Relaxed structures from a DFT study of these cases:
- solid W(C8H10NO)2O2 (C8H10NO has SMILES CC(C)([O-])c1ccccn1); molecular crystal, 8 formula units per primitive cell
- gaseous W(C8H10NO)2O2 (C8H10NO has SMILES CC(C)([O-])c1ccccn1); 8 formula units per primitive cell

They can include metastable forms, forms that only their symmetry keeps from distorting, and reference structures, such as a clean host or a free molecule. Many lattices were held, and may come from another functional.

The crystal (W(C8H10NO)2O2), relaxed in rev-vdW-DF2 with the lattice free:
{"group": "Pbca", "cell": {"a": 14.387, "b": 16.658, "c": 14.604}, "sites": [["C", "8c", 0.0147, 0.7339, 0.3743], ["C", "8c", 0.0196, 0.626, 0.8079], ["C", "8c", 0.0571, 0.6817, 0.8827], ["C", "8c", 0.1258, 0.02, 0.4884], ["C", "8c", 0.1465, 0.1974, 0.8916], ["C", "8c", 0.1512, 0.0748, 0.2046], ["C", "8c", 0.1626, 0.6877, 0.88], ["C", "8c", 0.1661, 0.0949, 0.4752], ["C", "8c", 0.1902, 0.2105, 0.8074], ["C", "8c", 0.1923, 0.5434, 0.275], ["C", "8c", 0.2021, 0.1812, 0.9672], ["C", "8c", 0.2134, 0.7055, 0.8011], ["C", "8c", 0.2227, 0.5072, 0.1123], ["C", "8c", 0.233, 0.5667, 0.6024], ["C", "8c", 0.2387, 0.1182, 0.5326], ["C", "8c", 0.2446, 0.5674, 0.1872], ["H", "8c", 0.0316, 0.7061, 0.3079], ["H", "8c", 0.0338, 0.6503, 0.7391], ["H", "8c", 0.0401, 0.695, 0.43], ["H", "8c", 0.0506, 0.5658, 0.8137], ["H", "8c", 0.0561, 0.1197, 0.6832], ["H", "8c", 0.0614, 0.2393, 0.1198], ["H", "8c", 0.069, 0.5012, 0.9451], ["H", "8c", 0.0709, 0.201, 0.8988], ["H", "8c", 0.1131, 0.0874, 0.1407], ["H", "8c", 0.117, 0.5399, 0.2617], ["H", "8c", 0.1228, 0.0193, 0.2342], ["H", "8c", 0.1374, 0.1233, 0.2536], ["H", "8c", 0.1394, 0.1334, 0.4209], ["H", "8c", 0.1493, 0.2251, 0.7467], ["H", "8c", 0.1733, 0.1721, 0.0357], ["H", "8c", 0.1763, 0.5841, 0.6479], ["H", "8c", 0.1779, 0.7161, 0.736], ["H", "8c", 0.2051, 0.5889, 0.3282], ["H", "8c", 0.2167, 0.0153, 0.8003], ["H", "8c", 0.2256, 0.6756, 0.5246], ["N", "8c", 0.1541, 0.53, 0.0551], ["N", "8c", 0.2046, 0.6771, 0.9615], ["O", "8c", 0.0116, 0.6185, 0.1531], ["O", "8c", 0.0314, 0.6487, 0.9695], ["O", "8c", 0.0962, 0.7349, 0.6013], ["O", "8c", 0.2108, 0.6442, 0.1572], ["W", "8c", 0.0991, 0.66, 0.0839]]}

A free molecule (16 C, 20 H, 2 N, 4 O and 1 W atoms), relaxed in rev-vdW-DF2:
43
pbc="F F F"
H -4.37 -2.376 0.851
H 3.963 -1.592 2.688
H -3.675 -0.441 2.307
H 3.349 -2.743 0.533
H -3.196 -2.732 -1.326
H 2.983 0.654 3.18
H -1.801 1.049 1.494
H 1.748 -1.567 -1.032
H -0.021 -2.527 -3.557
H -0.066 -2.96 -1.822
H -1.505 -3.216 -2.847
H -1.449 -0.619 -4.424
H -2.929 -1.163 -3.573
H -2.268 0.477 -3.272
H 0.094 3.239 2.922
H -0.086 1.474 3.147
H 1.411 2.296 3.668
H 1.81 4.139 1.285
H 3.125 3.072 1.871
H 2.627 3.026 0.148
O 1.625 1.984 -1.925
O -1.186 2.299 -1.895
O 0.051 -0.302 -2.239
O 0.143 2.185 0.56
C -3.563 -1.708 0.543
C 3.273 -1.124 1.983
C -3.18 -0.639 1.356
C 2.933 -1.769 0.791
C -2.909 -1.911 -0.668
C 2.726 0.124 2.262
C -2.147 0.184 0.924
C 2.049 -1.137 -0.075
C -1.875 -1.044 -1.034
C 1.839 0.697 1.344
N -1.509 -0.027 -0.238
N 1.512 0.061 0.208
C -0.652 -2.548 -2.657
C -2.006 -0.571 -3.476
C 0.624 2.276 2.899
C 2.27 3.145 1.181
C -1.111 -1.118 -2.35
C 1.209 2.075 1.496
W 0.141 1.378 -1.229

A free molecule (16 C, 20 H, 2 N, 4 O and 1 W atoms), relaxed in rev-vdW-DF2:
43
pbc="F F F"
H -3.911 0.245 3.16
H 3.602 3.44 0.731
H -3.874 1.663 1.078
H 3.627 1.285 2.034
H -2.319 -1.673 3.343
H 2.156 3.607 -1.301
H -2.205 1.082 -0.731
H 2.166 -0.615 1.224
H 1.104 -3.342 2.58
H 0.828 -1.617 2.962
H -0.328 -2.856 3.526
H -1.959 -3.942 1.817
H -1.683 -3.639 0.07
H -0.48 -4.562 1.018
H -1.047 2.672 -3.288
H -0.942 2.975 -1.528
H 0.257 3.699 -2.636
H 0.753 1.313 -4.449
H 2.107 2.189 -3.668
H 1.955 0.412 -3.478
O 1.555 -1.741 -2.209
O -1.222 -2.222 -1.974
O 0.516 -2.179 0.346
O -0.369 0.429 -2.194
C -3.206 0.034 2.354
C 2.985 2.594 0.421
C -3.187 0.826 1.203
C 3 1.402 1.149
C -2.317 -1.032 2.461
C 2.178 2.691 -0.709
C -2.271 0.521 0.204
C 2.197 0.353 0.719
C -1.42 -1.274 1.416
C 1.393 1.595 -1.078
N -1.404 -0.498 0.321
N 1.408 0.46 -0.362
C 0.336 -2.565 2.698
C -1.197 -3.728 1.052
C -0.356 2.806 -2.444
C 1.396 1.356 -3.557
C -0.432 -2.433 1.378
C 0.507 1.545 -2.315
W 0.107 -1.277 -1.348
